Relaxed crystal structures

NaZn2(HPO4)(PO4) (P-1), relaxed in r2SCAN+rVV10:
{"group": "P-1", "cell": {"a": 5.086, "b": 8.513, "c": 8.699, "alpha": 96.62, "beta": 100.73, "gamma": 105.81}, "sites": [["Na", "2i", 0.0849, 0.3113, 0.3034], ["Zn", "2i", 0.1715, 0.8815, 0.1074], ["Zn", "2i", 0.2758, 0.3878, 0.7347], ["H", "2i", 0.4137, 0.9318, 0.6269], ["P", "2i", 0.3442, 0.7428, 0.4231], ["P", "2i", 0.4084, 0.2511, 0.0588], ["O", "2i", 0.0904, 0.5916, 0.3493], ["O", "2i", 0.225, 0.1161, 0.1303], ["O", "2i", 0.227, 0.235, 0.8872], ["O", "2i", 0.2914, 0.815, 0.5867], ["O", "2i", 0.3041, 0.7696, 0.947], ["O", "2i", 0.3705, 0.8799, 0.3218], ["O", "2i", 0.3862, 0.3061, 0.5448], ["O", "2i", 0.4345, 0.4165, 0.1584]]}

Cs3NaMo2O8 (P-3m1), relaxed in r2SCAN+rVV10:
{"group": "P-3m1", "cell": {"a": 6.259, "c": 8.16}, "sites": [["Na", "1a", 0, 0, 0], ["Cs", "1b", 0, 0, 0.5], ["Cs", "2d", "1/3", "2/3", 0.8349], ["Mo", "2d", "1/3", "2/3", 0.2672], ["O", "2d", "1/3", "2/3", 0.482], ["O", "6i", 0.1799, -0.1799, 0.1905]]}

Na5(BrO3)4F·2H2O (I4), relaxed in r2SCAN+rVV10:
{"group": "I4", "cell": {"a": 9.472, "c": 9.546}, "sites": [["F", "2a", 0, 0, 0.0204], ["Na", "2a", 0, 0, 0.2608], ["Na", "8c", 0.247, 0.0004, 1.002], ["Br", "8c", 0.2799, 0.2405, 0.2676], ["O", "8c", 0.2268, 0.0766, 0.2363], ["O", "8c", 0.4541, 0.2321, 0.2501], ["O", "8c", 0.258, 0.2628, 0.4387], ["O", "4b", 0.5, 0, 0.0657], ["H", "8c", 0.491, 0.0805, 0.1289]]}

Na5(IO3)4F·2H2O (I4), relaxed in r2SCAN+rVV10:
{"group": "I4", "cell": {"a": 9.534, "c": 9.532}, "sites": [["F", "2a", 0, 0, 0.018], ["Na", "2a", 0, 0, 0.256], ["Na", "8c", 0.2463, -0.0021, 0.0041], ["I", "8c", 0.2705, 0.2441, 0.2635], ["O", "8c", 0.2299, 0.06, 0.2436], ["O", "8c", 0.4596, 0.2355, 0.2493], ["O", "8c", 0.2571, 0.2665, 0.4516], ["O", "4b", 0.5, 0, 0.0654], ["H", "8c", 0.4917, 0.0802, 0.1287]]}

Na2CdF4 (Fd-3m), relaxed in r2SCAN:
{"group": "Fd-3m", "origin": 2, "cell": {"a": 9.333}, "sites": [["Cd", "8a", 0.125, 0.125, 0.125], ["Na", "16d", 0.5, 0.5, 0.5], ["F", "32e", 0.2565, 0.2565, 0.2565]]}

Na4MgHgF8 (F-43m), relaxed in r2SCAN:
{"group": "F-43m", "cell": {"a": 9.207}, "sites": [["Hg", "4a", 0, 0, 0], ["Mg", "4c", 0.25, 0.25, 0.25], ["Na", "16e", 0.6231, 0.6231, 0.6231], ["F", "16e", 0.8639, 0.8639, 0.8639], ["F", "16e", 0.3698, 0.3698, 0.3698]]}

K9Na3CdBe5F24 (R3), relaxed in r2SCAN+rVV10:
{"group": "R3", "cell": {"a": 9.679, "c": 21.829}, "sites": [["Cd", "3a", 0, 0, 0.0311], ["F", "3a", 0, 0, 0.1212], ["K", "3a", 0, 0, 0.2234], ["Be", "3a", 0, 0, 0.3512], ["F", "3a", 0, 0, 0.4197], ["K", "3a", 0, 0, 0.5321], ["Be", "3a", 0, 0, 0.6752], ["F", "3a", 0, 0, 0.745], ["K", "3a", 0, 0, 0.8666], ["F", "9b", -0.1762, 0.0058, -0.023], ["F", "9b", -0.1553, -0.0107, 0.3233], ["F", "9b", -0.1432, 0.0106, 0.6476], ["Na", "9b", -0.3409, 0.0049, -0.0855], ["K", "9b", -0.338, 0.0146, 0.086], ["K", "9b", 0.33, -0.0013, -0.0277], ["Be", "9b", 0.329, -0.01, -0.1738], ["F", "9b", 0.3185, -0.0333, -0.2434], ["F", "9b", 0.4823, 0.0019, -0.1457], ["F", "9b", 0.3309, 0.1469, -0.1523], ["F", "9b", 0.1826, -0.1502, -0.1407]]}

K9Na3HgBe5F24 (R3), relaxed in r2SCAN:
{"group": "R3", "cell": {"a": 9.745, "c": 22.168}, "sites": [["Hg", "3a", 0, 0, 0.0374], ["F", "3a", 0, 0, 0.1264], ["K", "3a", 0, 0, 0.2273], ["Be", "3a", 0, 0, 0.3534], ["F", "3a", 0, 0, 0.4209], ["K", "3a", 0, 0, 0.5324], ["Be", "3a", 0, 0, 0.6755], ["F", "3a", 0, 0, 0.7445], ["K", "3a", 0, 0, 0.8705], ["F", "9b", -0.169, 0.0074, -0.0256], ["F", "9b", -0.1547, -0.011, 0.3259], ["F", "9b", -0.1422, 0.0116, 0.6488], ["Na", "9b", -0.3408, 0.0057, -0.084], ["K", "9b", -0.3425, 0.0217, 0.0879], ["K", "9b", 0.3262, -0.0025, -0.0242], ["Be", "9b", 0.3289, -0.0101, -0.1707], ["F", "9b", 0.3143, -0.0324, -0.2394], ["F", "9b", 0.4826, 0.0022, -0.1442], ["F", "9b", 0.3311, 0.1461, -0.1497], ["F", "9b", 0.1849, -0.1501, -0.1377]]}

NH4K6Na4Be6In4AlF30 (R3m), relaxed in r2SCAN+rVV10:
{"group": "R3m", "cell": {"a": 5.616, "c": 79.541}, "sites": [["Al", "3a", 0, 0, -0.0001], ["F", "9b", 0.1536, -0.1536, 0.0128], ["F", "9b", -0.1534, 0.1534, -0.0131], ["K", "3a", 0, 0, 0.319], ["K", "3a", 0, 0, -0.3191], ["Na", "3a", 0, 0, 0.3638], ["Na", "3a", 0, 0, -0.364], ["Na", "3a", 0, 0, 0.4549], ["Na", "3a", 0, 0, -0.4546], ["In", "3a", 0, 0, 0.046], ["In", "3a", 0, 0, -0.046], ["In", "3a", 0, 0, 0.2285], ["In", "3a", 0, 0, -0.2289], ["Be", "3a", 0, 0, 0.278], ["Be", "3a", 0, 0, -0.2781], ["F", "3a", 0, 0, 0.2588], ["F", "3a", 0, 0, -0.2589], ["F", "9b", -0.1499, 0.1499, -0.2851], ["F", "9b", 0.15, -0.15, 0.285], ["K", "3a", 0, 0, 0.4089], ["K", "3a", 0, 0, -0.409], ["K", "3a", 0, 0, 0.4997], ["Be", "3a", 0, 0, 0.0957], ["Be", "3a", 0, 0, -0.096], ["F", "3a", 0, 0, 0.0763], ["F", "3a", 0, 0, -0.0768], ["F", "9b", 0.1513, -0.1513, 0.1023], ["F", "9b", -0.1502, 0.1502, -0.103], ["N", "3a", 0, 0, 0.1362], ["H", "3a", 0, 0, 0.1493], ["H", "9b", -0.0997, 0.0997, 0.1323], ["K", "3a", 0, 0, -0.1365], ["Be", "3a", 0, 0, 0.1879], ["Be", "3a", 0, 0, -0.1868], ["F", "3a", 0, 0, 0.1688], ["F", "3a", 0, 0, -0.1678], ["F", "9b", -0.1502, 0.1502, -0.1941], ["F", "9b", 0.1513, -0.1513, 0.1947]]}

NH4K6Na4Tl4Be6AlF30 (Cm), relaxed in r2SCAN+rVV10:
{"group": "Cm", "cell": {"a": 9.774, "b": 5.627, "c": 26.707, "beta": 96.96}, "sites": [["K", "2a", 0, 0, 0], ["K", "2a", 0.0634, 0, 0.269], ["K", "2a", 0.163, 0, 0.5406], ["K", "2a", 0.2464, 0, 0.8148], ["K", "2a", 0.3621, 0, 0.0834], ["K", "2a", 0.5428, 0, 0.6314], ["Na", "2a", 0.0427, 0, 0.1331], ["Na", "2a", 0.1356, 0, 0.4062], ["Na", "2a", 0.2257, 0, 0.6782], ["Na", "2a", 0.3156, 0, 0.95], ["Be", "2a", 0.3943, 0, 0.2045], ["Be", "2a", 0.4921, 0, 0.4804], ["Be", "2a", 0.5798, 0, 0.7517], ["Be", "2a", 0.7757, 0, 0.3313], ["Be", "2a", 0.8692, 0, 0.6061], ["Be", "2a", 0.9549, 0, 0.8783], ["Tl", "2a", 0.4464, 0, 0.3551], ["Tl", "2a", 0.6275, 0, 0.9044], ["Tl", "2a", 0.7138, 0, 0.1789], ["Tl", "2a", 0.8986, 0, 0.7272], ["Al", "2a", 0.6811, 0, 0.0414], ["N", "2a", 0.8121, 0, 0.4515], ["H", "2a", 0.7095, 0, 0.439], ["H", "2a", 0.8247, 0, 0.4908], ["H", "4b", 0.3591, 0.3521, 0.4397], ["F", "2a", 0.0243, 0, 0.6287], ["F", "2a", 0.1024, 0, 0.9089], ["F", "2a", 0.2332, 0, 0.1947], ["F", "2a", 0.3336, 0, 0.462], ["F", "2a", 0.4185, 0, 0.7409], ["F", "2a", 0.4549, 0, 0.2598], ["F", "2a", 0.5148, 0, 0.0024], ["F", "2a", 0.5268, 0, 0.5372], ["F", "2a", 0.6391, 0, 0.8069], ["F", "2a", 0.7849, 0, 0.2748], ["F", "2a", 0.8457, 0, 0.0802], ["F", "2a", 0.8628, 0, 0.549], ["F", "2a", 0.9281, 0, 0.3579], ["F", "2a", 0.9729, 0, 0.8226], ["F", "4b", 0.0551, 0.2761, 0.4565], ["F", "4b", 0.1179, 0.2698, 0.0803], ["F", "4b", 0.1326, 0.2747, 0.7253], ["F", "4b", 0.1995, 0.2748, 0.3485], ["F", "4b", 0.2439, 0.2721, 0.002], ["F", "4b", 0.2984, 0.2735, 0.6253], ["F", "4b", 0.3771, 0.2754, 0.8946], ["F", "4b", 0.4465, 0.2245, 0.1779]]}

NH4K3Na3Tl3Be4InAlF22 (P1), relaxed in r2SCAN+rVV10:
{"group": "P1", "cell": {"a": 5.682, "b": 5.682, "c": 19.643, "alpha": 90.16, "beta": 81.11, "gamma": 120.06}, "sites": [["Al", "1a", -0.005, -0.0016, -0.0004], ["Na", "1a", 0.239, 0.6245, 0.1253], ["Na", "1a", -0.249, -0.6221, -0.1253], ["Na", "1a", 0.0069, 0.5018, 0.5031], ["Tl", "1a", 0.62, 0.3117, 0.0589], ["K", "1a", -0.6336, -0.3169, -0.0564], ["K", "1a", -0.1376, -0.0742, 0.1877], ["Tl", "1a", 0.1354, 0.0848, -0.1897], ["In", "1a", 0.1212, 0.4902, 0.3153], ["K", "1a", -0.1212, -0.5158, -0.3111], ["Tl", "1a", -0.3815, -0.1808, -0.4275], ["N", "1a", 0.3934, 0.1832, 0.433], ["H", "1a", 0.422, 0.1961, 0.3794], ["H", "1a", 0.5433, 0.1583, 0.4488], ["H", "1a", 0.4086, 0.3624, 0.448], ["H", "1a", 0.2021, 0.0204, 0.4515], ["Be", "1a", 0.5054, 0.2552, 0.2211], ["Be", "1a", -0.5109, -0.2467, -0.2216], ["Be", "1a", -0.2542, -0.1326, 0.4021], ["Be", "1a", 0.2674, 0.1343, -0.398], ["F", "1a", 0.1061, -0.1675, 0.0555], ["F", "1a", 0.1089, 0.2841, 0.0528], ["F", "1a", -0.3439, -0.1687, 0.0542], ["F", "1a", -0.1182, 0.1648, -0.0555], ["F", "1a", -0.1164, -0.286, -0.0534], ["F", "1a", 0.3347, 0.164, -0.0548], ["F", "1a", 0.3783, 0.4088, 0.1882], ["F", "1a", 0.3768, -0.0365, 0.1968], ["F", "1a", 0.8227, 0.4074, 0.1942], ["F", "1a", 0.4416, 0.2666, 0.2992], ["F", "1a", -0.3865, -0.3813, -0.1803], ["F", "1a", -0.3689, 0.0623, -0.2078], ["F", "1a", -0.8259, -0.3823, -0.1908], ["F", "1a", -0.4681, -0.3019, -0.297], ["F", "1a", -0.1973, -0.0605, 0.324], ["F", "1a", -0.1184, -0.2864, 0.4279], ["F", "1a", -0.1352, 0.148, 0.4371], ["F", "1a", -0.5717, -0.3076, 0.432], ["F", "1a", 0.2232, 0.0454, -0.3215], ["F", "1a", 0.1268, 0.3013, -0.4129], ["F", "1a", 0.1357, -0.1354, -0.4356], ["F", "1a", 0.5843, 0.3106, -0.4273]]}

CH3NH3Na2InSi(BF4)2F6 (R3m), relaxed in r2SCAN+rVV10:
{"group": "R3m", "cell": {"a": 5.455, "c": 37.778}, "sites": [["Na", "3a", 0, 0, 0], ["Na", "3a", 0, 0, 0.2035], ["In", "3a", 0, 0, 0.0975], ["Si", "3a", 0, 0, 0.6047], ["B", "3a", 0, 0, 0.4812], ["B", "3a", 0, 0, 0.7199], ["C", "3a", 0, 0, 0.8708], ["N", "3a", 0, 0, 0.9096], ["H", "9b", 0.1002, 0.8998, 0.9195], ["H", "9b", 0.2249, 0.7751, 0.5281], ["F", "3a", 0, 0, 0.4445], ["F", "3a", 0, 0, 0.757], ["F", "9b", 0.1408, 0.8592, 0.7078], ["F", "9b", 0.1465, 0.8535, 0.6295], ["F", "9b", 0.1868, 0.8132, 0.244], ["F", "9b", 0.1928, 0.8072, 0.1606]]}

NH4Na2Tl3Be2InAlF14 (P1), relaxed in r2SCAN:
{"group": "P1", "cell": {"a": 5.836, "b": 5.828, "c": 12.833, "alpha": 89.84, "beta": 75.45, "gamma": 120}, "sites": [["Al", "1a", -0.0026, 0.0042, -0.0013], ["Na", "1a", 0.1828, 0.5983, 0.1979], ["Na", "1a", -0.1884, -0.5848, -0.1981], ["Tl", "1a", 0.597, 0.302, 0.0893], ["Tl", "1a", -0.6032, -0.297, -0.0901], ["Tl", "1a", -0.2259, -0.1193, 0.3006], ["In", "1a", -0.0057, 0.3909, 0.4992], ["N", "1a", 0.2248, 0.111, -0.3104], ["H", "1a", 0.2803, 0.1348, -0.3945], ["H", "1a", 0.3602, 0.0815, -0.2835], ["H", "1a", 0.2306, 0.2811, -0.2865], ["H", "1a", 0.0284, -0.052, -0.2823], ["Be", "1a", 0.4069, 0.2067, 0.3486], ["Be", "1a", -0.4131, -0.1989, -0.3489], ["F", "1a", 0.0781, -0.1769, 0.0865], ["F", "1a", 0.0786, 0.2639, 0.0866], ["F", "1a", -0.3615, -0.1767, 0.0859], ["F", "1a", -0.0869, 0.184, -0.086], ["F", "1a", -0.0869, -0.2592, -0.0862], ["F", "1a", 0.3555, 0.1832, -0.0856], ["F", "1a", 0.2915, 0.3637, 0.2992], ["F", "1a", 0.2905, -0.0711, 0.3102], ["F", "1a", 0.7285, 0.3634, 0.3048], ["F", "1a", 0.3115, 0.2013, 0.4728], ["F", "1a", -0.285, -0.3442, -0.3062], ["F", "1a", -0.3234, 0.0687, -0.2963], ["F", "1a", -0.734, -0.3839, -0.3064], ["F", "1a", -0.308, -0.1035, -0.4728]]}

CH3NH3Na2InSi(BF4)2F6 (P1), relaxed in r2SCAN:
{"group": "P1", "cell": {"a": 5.918, "b": 5.907, "c": 11.934, "alpha": 92.11, "beta": 87.3, "gamma": 120.55}, "sites": [["Si", "1a", -0.0065, -0.0133, 0.0054], ["F", "1a", 0.1265, -0.1416, 0.0842], ["F", "1a", 0.1229, 0.261, 0.0848], ["F", "1a", -0.2819, -0.1501, 0.086], ["F", "1a", -0.1367, 0.1132, -0.0808], ["F", "1a", -0.1328, -0.2842, -0.0815], ["F", "1a", 0.2662, 0.1212, -0.0826], ["Na", "1a", 0.3148, 0.661, 0.1543], ["Na", "1a", -0.3271, -0.6875, -0.1505], ["B", "1a", 0.6383, 0.3282, 0.3151], ["F", "1a", 0.6339, 0.3295, 0.4298], ["F", "1a", 0.5243, 0.47, 0.276], ["F", "1a", 0.4961, 0.0667, 0.2727], ["F", "1a", 0.9008, 0.446, 0.272], ["B", "1a", -0.6517, -0.356, -0.3015], ["F", "1a", -0.6451, -0.3606, -0.4164], ["F", "1a", -0.5243, -0.4827, -0.2602], ["F", "1a", -0.524, -0.0931, -0.2601], ["F", "1a", -0.915, -0.4867, -0.2591], ["In", "1a", 0.0157, -0.0229, -0.2671], ["N", "1a", -0.028, -0.0016, 0.2976], ["C", "1a", -0.0293, -0.0004, 0.4222], ["H", "1a", 0.1457, 0.0273, 0.2628], ["H", "1a", -0.0551, 0.143, 0.2682], ["H", "1a", -0.1733, -0.1765, 0.2662], ["H", "1a", 0.1201, 0.193, 0.4513], ["H", "1a", -0.2224, -0.0459, 0.4545], ["H", "1a", 0.0131, -0.1491, 0.4479]]}

NH4Na2Tl3Be2InAlF14 (P1), relaxed in r2SCAN+rVV10:
{"group": "P1", "cell": {"a": 5.779, "b": 5.774, "c": 12.689, "alpha": 89.81, "beta": 75.61, "gamma": 119.98}, "sites": [["Al", "1a", -0.0018, 0.0044, -0.0018], ["Na", "1a", 0.1843, 0.5989, 0.1988], ["Na", "1a", -0.1888, -0.585, -0.1993], ["Tl", "1a", 0.597, 0.302, 0.0909], ["Tl", "1a", -0.6028, -0.297, -0.0914], ["Tl", "1a", -0.2243, -0.1184, 0.3021], ["In", "1a", -0.0053, 0.407, 0.5005], ["N", "1a", 0.2204, 0.1089, -0.3067], ["H", "1a", 0.276, 0.1329, -0.3918], ["H", "1a", 0.3569, 0.0787, -0.2793], ["H", "1a", 0.227, 0.2807, -0.2826], ["H", "1a", 0.0223, -0.0547, -0.2781], ["Be", "1a", 0.4077, 0.2067, 0.3515], ["Be", "1a", -0.4131, -0.199, -0.3522], ["F", "1a", 0.0806, -0.178, 0.0863], ["F", "1a", 0.0813, 0.2663, 0.0866], ["F", "1a", -0.3627, -0.1774, 0.0858], ["F", "1a", -0.0868, 0.1854, -0.0876], ["F", "1a", -0.0876, -0.2608, -0.0877], ["F", "1a", 0.3583, 0.1838, -0.0872], ["F", "1a", 0.2931, 0.3642, 0.2999], ["F", "1a", 0.2894, -0.0749, 0.3134], ["F", "1a", 0.7323, 0.3622, 0.3071], ["F", "1a", 0.3138, 0.2051, 0.4762], ["F", "1a", -0.2881, -0.3513, -0.3098], ["F", "1a", -0.3174, 0.0701, -0.2983], ["F", "1a", -0.7373, -0.381, -0.3088], ["F", "1a", -0.3097, -0.1019, -0.4769]]}

NH4Na2Tl3Be2InAlF14 (P1), relaxed in r2SCAN+rVV10:
{"group": "P1", "cell": {"a": 5.821, "b": 5.84, "c": 12.197, "alpha": 89.95, "beta": 91.11, "gamma": 119.85}, "sites": [["Al", "1a", 0, -0.0006, 0.0022], ["Na", "1a", 0.0115, -0.0004, 0.2365], ["Na", "1a", -0.0121, -0.0116, -0.2326], ["Tl", "1a", 0.6706, 0.3339, 0.0947], ["Tl", "1a", 0.3291, 0.6629, -0.0816], ["Tl", "1a", 0.3474, 0.6794, 0.2948], ["In", "1a", -0.0128, 0.1022, 0.5023], ["N", "1a", 0.6589, 0.3355, -0.2721], ["H", "1a", 0.8302, 0.4824, -0.3058], ["H", "1a", 0.5025, 0.3638, -0.2929], ["H", "1a", 0.6212, 0.1542, -0.301], ["H", "1a", 0.6808, 0.3411, -0.1886], ["Be", "1a", 0.6819, 0.3451, 0.3715], ["Be", "1a", 0.3171, 0.6614, -0.3667], ["F", "1a", 0.1488, -0.145, 0.0901], ["F", "1a", 0.1495, 0.2904, 0.09], ["F", "1a", -0.286, -0.1428, 0.0897], ["F", "1a", -0.1496, 0.143, -0.0854], ["F", "1a", -0.1508, -0.2935, -0.0852], ["F", "1a", 0.2859, 0.1399, -0.085], ["F", "1a", 0.8278, 0.2098, 0.3125], ["F", "1a", 0.8193, 0.6344, 0.3313], ["F", "1a", 0.3908, 0.2068, 0.3265], ["F", "1a", 0.7039, 0.3039, 0.4943], ["F", "1a", 0.1443, 0.7747, -0.325], ["F", "1a", 0.2096, 0.383, -0.3093], ["F", "1a", 0.6066, 0.8454, -0.3239], ["F", "1a", 0.2993, 0.6072, -0.4906]]}
